Relaxed structures from a DFT study of the gas-phase silylation WF6 + Si2Cl6 → W(SiCl3)F5 + SiCl3F

They can include metastable forms and fragments. Learned potentials proposed many of the starting structures.

A free molecule (3 Cl, 5 F, 1 Si and 1 W atoms, singlet), relaxed in ωB97X-D3(BJ):
10
pbc="F F F"
W 0.237 0.926 0.607
Cl 0.601 -0.959 -2.617
Si -0.336 -1.124 -0.831
Cl -2.338 -1.195 -1.116
Cl 0.288 -2.787 0.127
F 1.861 0.049 0.371
F 0.798 1.986 -0.784
F 1.015 1.449 2.206
F -0.782 -0.16 1.724
F -1.344 1.815 0.311
